Relaxed structures: F-43m ZnSe(110) on Fm-3m Li2S(110)

3 cells of ZnSe(110) on 3 of Li2S(110), with [1-1-2] along [1-1-2]; the film is strained by +0.3% and +0.3% in the plane and −0.1% along its normal. The learned potential PET-MAD placed the film on the substrate, for up to three pairs of terminations. DFT then relaxed up to 6 Å on each side of the interface, with the rest of the substrate held and the rest of the film rigid, and the same atoms of each slab alone.

The interface (54 Li, 27 S, 30 Se and 30 Zn atoms), relaxed in r2SCAN+rVV10:
141
Lattice="4.0021 5.6598 0 -8.0042 5.6598 0 0 0 50.4" pbc="T T F"
S -8 5.66 6.997
S -3.998 5.66 6.997
S 0.004 5.66 6.997
Li -6.001 4.395 7.061
Li -1.998 4.395 7.061
Li 2.004 4.395 7.061
Li -6.001 6.924 7.067
Li -1.999 6.924 7.067
Li 2.003 6.924 7.067
S -2 2.831 8.926
S 2.002 2.831 8.926
S -2 8.49 8.926
Li 0 1.399 8.969
Li -4.002 4.262 8.97
Li 0 4.262 8.97
Li -4.002 7.059 8.969
Li 0 7.059 8.969
Li -4.002 9.922 8.97
S 0.001 0 10.975
Li -6.001 4.248 10.957
Li -1.999 4.248 10.957
Li 2.003 4.248 10.957
S -4.001 5.66 10.975
S 0.001 5.66 10.975
Li -6.003 7.073 10.957
Li -2.001 7.073 10.957
Li 2.001 7.073 10.957
Li 0 1.415 12.948
S -2.001 2.83 12.948
S 2.001 2.83 12.948
Li -4.002 4.245 12.948
Li 0 4.245 12.948
Li -4.002 7.075 12.948
Li 0 7.075 12.948
S -2.001 8.49 12.948
Li -4.002 9.905 12.948
S 0 0 14.95
Li -2.001 1.415 14.95
Li -6.003 4.245 14.95
Li -2.001 4.245 14.95
Li 2.001 4.245 14.95
S -4.002 5.66 14.95
S 0 5.66 14.95
Li -6.003 7.075 14.95
Li -2.001 7.075 14.95
Li 0 1.415 16.951
S -2.001 2.83 16.951
S 2.001 2.83 16.951
Li -4.002 4.245 16.951
Li 0 4.245 16.951
Li -4.002 7.075 16.951
Li 0 7.075 16.951
S -2.001 8.49 16.951
Li -4.002 9.905 16.951
Li -2.032 4.231 18.934
Li -6.011 4.262 18.949
S -0.021 5.63 18.932
S -4.002 5.674 18.869
Li -1.997 7.077 18.933
S 0.003 0.007 18.999
Li 2.02 4.246 18.966
Li 1.996 7.044 18.956
Li -6.016 7.08 18.961
Li -4.017 4.283 20.834
Li -3.975 7.145 20.809
Li -0.044 4.106 20.854
Li -0.054 7.023 20.901
S -2.076 2.721 20.974
S 2.018 2.854 20.976
S -1.977 8.552 21.003
Li -3.981 9.927 21.037
Li -0.004 1.425 21.066
S -3.924 5.768 22.619
Li -2.205 4.267 22.771
S -0.151 5.389 22.79
Li -1.978 6.96 22.832
Li 1.986 4.252 23.003
Li -5.826 4.464 23.004
Li -5.81 7.143 23.02
S -0.066 0.116 23.125
Li 1.756 6.959 23.062
Se 1.448 3.087 25.228
Zn -0.148 4.942 25.196
Zn -7.454 6.396 25.335
Se 0.269 7.341 25.358
Se -5.397 5.108 25.524
Zn -1.628 8.536 26.102
Se -1.761 4.333 27.159
Zn -5.394 9.333 27.284
Zn -2.519 2.013 27.416
Zn -3.888 5.514 27.353
Se 3.287 6.037 27.358
Se -3.398 7.893 27.48
Se 1.352 3.232 29.334
Zn -0.612 4.706 29.299
Zn -7.293 6.522 29.302
Se 0.072 7.078 29.332
Se -5.274 5.125 29.352
Zn -1.946 8.449 29.388
Se -1.952 4.202 31.326
Zn -3.953 5.617 31.326
Se 3.384 6.089 31.326
Zn 1.383 7.504 31.326
Se -3.286 7.975 31.326
Zn -5.287 9.39 31.326
Se 1.383 3.259 33.32
Zn -0.618 4.674 33.32
Se -5.287 5.145 33.32
Zn -7.288 6.56 33.32
Se 0.049 7.032 33.32
Zn -1.952 8.447 33.32
Se -1.952 4.202 35.313
Zn -3.953 5.617 35.313
Se 3.384 6.089 35.313
Zn 1.383 7.504 35.313
Se -3.286 7.975 35.313
Zn -5.287 9.39 35.313
Se 1.383 3.259 37.307
Zn -0.618 4.674 37.307
Se -5.287 5.145 37.307
Zn -7.288 6.56 37.307
Se 0.049 7.032 37.307
Zn -1.952 8.447 37.307
Se -0.602 0.434 39.316
Zn -2.606 1.848 39.274
Se -1.936 4.207 39.316
Zn -3.94 5.621 39.274
Se -3.27 7.98 39.316
Zn -5.274 9.394 39.274
Se 1.381 3.255 41.27
Se -5.289 5.142 41.27
Se 0.047 7.029 41.27
Zn -0.624 4.669 41.366
Zn -7.294 6.556 41.366
Zn -1.958 8.442 41.366
Zn -2.225 1.98 42.802
Zn -3.559 5.753 42.802
Zn -4.893 9.526 42.802
Se -0.5 0.467 43.429
Se -1.834 4.24 43.429
Se -3.168 8.013 43.429

The strained slab of F-43m ZnSe(110) alone (30 Se and 30 Zn atoms), relaxed in r2SCAN+rVV10:
60
Lattice="4.0021 5.6598 0 -8.0042 5.6598 0 0 0 32" pbc="T T F"
Se 1.481 3.289 6.887
Se -5.189 5.177 6.887
Se 0.146 7.063 6.887
Zn -0.243 4.803 7.514
Zn -6.913 6.69 7.514
Zn -1.576 8.577 7.514
Zn -5.313 9.378 8.949
Se -1.973 4.191 9.047
Zn -3.977 5.605 8.95
Se 3.361 6.078 9.046
Zn 1.357 7.492 8.95
Se -3.307 7.965 9.047
Se 1.379 3.255 11.002
Zn -0.624 4.67 11.043
Se -5.29 5.143 11.001
Zn -7.295 6.556 11.042
Se 0.045 7.029 11.001
Zn -1.959 8.444 11.042
Se -1.973 4.194 13.01
Zn -3.974 5.609 13.01
Se 3.363 6.08 13.01
Zn 1.362 7.495 13.01
Se -3.307 7.967 13.01
Zn -5.308 9.382 13.01
Se 1.362 3.251 15.004
Zn -0.639 4.666 15.004
Se -5.308 5.137 15.004
Zn -7.309 6.552 15.004
Se 0.028 7.024 15.004
Zn -1.973 8.439 15.004
Se -1.973 4.194 16.997
Zn -3.974 5.609 16.997
Se 3.363 6.08 16.997
Zn 1.362 7.495 16.997
Se -3.307 7.967 16.997
Zn -5.308 9.382 16.997
Se 1.362 3.251 18.991
Zn -0.639 4.666 18.991
Se -5.308 5.137 18.991
Zn -7.309 6.552 18.991
Se 0.028 7.024 18.991
Zn -1.973 8.439 18.991
Se -1.958 4.199 21
Zn -3.962 5.613 20.958
Se 3.378 6.085 21
Zn 1.374 7.5 20.958
Se -3.292 7.972 21
Zn -5.296 9.386 20.958
Se 1.359 3.247 22.954
Se -5.311 5.134 22.954
Se 0.025 7.02 22.954
Zn -0.645 4.661 23.05
Zn -7.316 6.548 23.05
Zn -1.979 8.434 23.05
Zn -2.247 1.972 24.486
Zn -3.581 5.745 24.486
Zn -4.915 9.518 24.486
Se -0.522 0.459 25.113
Se -1.856 4.232 25.113
Se -3.19 8.005 25.113
